Relaxed point defects in ZnInAsSe (R3m)

Each is one defect in a periodic cell, named by the atoms that it adds and removes. Nearby atoms may have rearranged, and its site needn't be the most stable one. Unless it was free, the lattice is the bulk crystal's, which may come from another functional.

As in place of one Se atom (As13In12Se11Zn12, charge +1), relaxed in r2SCAN+rVV10:
48
Lattice="-8.346 2.4093 -6.7598 -2.0865 -8.4325 -6.7598 -10.4325 1.2046 6.7598" pbc="T T T"
As -10.419 -5.999 -11.175
In -10.453 -3.585 -10.286
Se -10.465 -3.657 -7.614
Se -14.644 -3.611 -7.557
Se -6.25 -3.648 -7.6
Se -4.186 -7.302 -7.548
Se -8.427 -0.215 -7.407
Zn -8.344 2.243 -6.852
Zn -16.698 -4.96 -6.845
Zn -4.235 -4.913 -6.768
Zn -12.537 -4.78 -6.826
Zn -8.366 -4.758 -6.829
Zn -14.563 -1.225 -6.76
Zn -10.521 -1.319 -6.719
Zn -6.23 -1.279 -6.741
As -16.659 -4.831 -4.416
As -4.214 -4.81 -4.363
As -12.67 -4.703 -4.419
As -8.26 -4.711 -4.418
As -14.672 -1.072 -4.359
As -18.732 -1.19 -4.338
As -10.449 -1.204 -4.305
As -6.169 -1.141 -4.327
As -12.552 2.414 -4.335
In -16.644 -2.448 -3.494
In -12.607 -2.305 -3.474
In -8.274 -2.313 -3.507
In -10.428 1.242 -3.496
In -6.24 1.279 -3.482
In -14.622 -6.079 -3.432
In -6.277 -6.029 -3.427
In -10.471 -5.406 -3.417
In -4.118 -2.413 -3.446
In -14.61 1.267 -3.305
As -10.433 -6.82 -1.241
Se -12.579 -2.453 -0.819
Se -4.175 -2.442 -0.791
Se -8.3 -2.322 -0.791
Se -10.439 1.213 -0.782
Se -6.226 1.235 -0.779
Se -14.494 1.031 -0.686
Zn -8.323 0.101 -0.484
Zn -4.154 -0.06 0.009
Zn -10.446 -3.118 0.098
Zn -12.468 -0.111 0.064
As -12.409 -0.063 2.468
As -8.358 0.358 3.266
In -10.374 -1.239 3.51

As in place of one Se atom (As25In24Se23Zn24, charge -1), relaxed in r2SCAN+rVV10:
96
Lattice="12.519 7.2278 0 12.519 -7.2278 0 -4.173 4.8185 -13.5197" pbc="T T T"
As 8.351 -2.41 -11.101
As 2.066 1.195 -11.112
As 6.277 1.194 -11.115
As 10.436 1.199 -11.1
As 14.612 1.21 -11.1
As 0.008 4.813 -11.102
As 4.172 4.839 -11.112
As 8.334 4.809 -11.104
As 12.512 4.817 -11.098
As 16.691 4.831 -11.103
As 6.256 8.435 -11.102
As 10.431 8.423 -11.101
In 4.174 0.023 -10.215
In 8.349 -0.001 -10.191
In 12.53 -0.004 -10.207
In -2.078 3.607 -10.207
In 2.107 3.602 -10.211
In 6.241 3.6 -10.211
In 10.426 3.61 -10.203
In 14.61 3.621 -10.203
In 18.778 3.619 -10.208
In 4.177 7.226 -10.186
In 8.343 7.219 -10.208
In 12.522 7.225 -10.186
Se 10.435 -3.616 -7.551
Se 4.173 0.004 -7.555
Se 12.526 0.003 -7.552
Se 18.78 3.616 -7.554
Se 8.345 7.22 -7.554
Se 8.352 -0.002 -7.54
Se 16.696 0.009 -7.531
Se 2.088 3.617 -7.547
Se 6.26 3.612 -7.548
Se 10.431 3.608 -7.546
Se 14.609 3.62 -7.545
Se 12.513 7.226 -7.531
Zn 6.257 -1.201 -6.76
Zn 10.438 -1.203 -6.757
Zn 14.608 -1.203 -6.754
Zn 4.173 2.41 -6.754
Zn 12.523 2.411 -6.756
Zn 20.865 2.405 -6.761
Zn 6.262 6.019 -6.754
Zn 10.429 6.018 -6.752
Zn 14.611 6.032 -6.753
Zn 0.002 2.414 -6.749
Zn 8.343 2.406 -6.749
Zn 16.698 2.419 -6.745
As 6.286 -1.222 -4.354
As 10.408 -1.222 -4.352
As 20.863 2.439 -4.355
As 12.509 -4.815 -4.331
As 14.601 -1.208 -4.336
As 18.781 -1.199 -4.335
As 4.177 2.404 -4.336
As 8.347 2.397 -4.33
As 12.515 2.405 -4.338
As 16.703 2.416 -4.327
As 10.431 6.026 -4.335
As 14.613 6.019 -4.335
In 12.502 -2.398 -3.43
In 16.696 -2.411 -3.441
In 2.082 1.207 -3.443
In 6.261 1.177 -3.432
In 10.438 1.177 -3.43
In 14.615 1.207 -3.443
In 18.804 1.214 -3.427
In 22.93 1.214 -3.431
In 8.348 4.808 -3.44
In 12.522 4.817 -3.44
In 16.717 4.832 -3.425
In 8.349 -2.41 -3.315
As 8.346 -2.41 -0.754
Se 12.531 -2.417 -0.78
Se 16.693 -2.412 -0.785
Se 2.084 1.206 -0.787
Se 6.256 1.214 -0.78
Se 10.438 1.215 -0.78
Se 14.604 1.201 -0.787
Se 18.77 1.194 -0.777
Se 22.963 1.197 -0.781
Se 8.347 4.818 -0.785
Se 12.519 4.816 -0.785
Se 16.681 4.817 -0.776
Zn 6.344 -3.563 -0.035
Zn 10.352 -3.562 -0.037
Zn 14.604 -3.61 -0.004
Zn 8.34 -0.098 -0.037
Zn 4.176 0 -0.008
Zn 12.512 -0.008 -0.01
Zn 16.694 -0.002 -0.003
Zn 20.869 0.009 -0.009
Zn 6.26 3.61 -0.004
Zn 10.433 3.607 -0.006
Zn 14.608 3.614 -0.006
Zn 12.515 7.226 -0.005
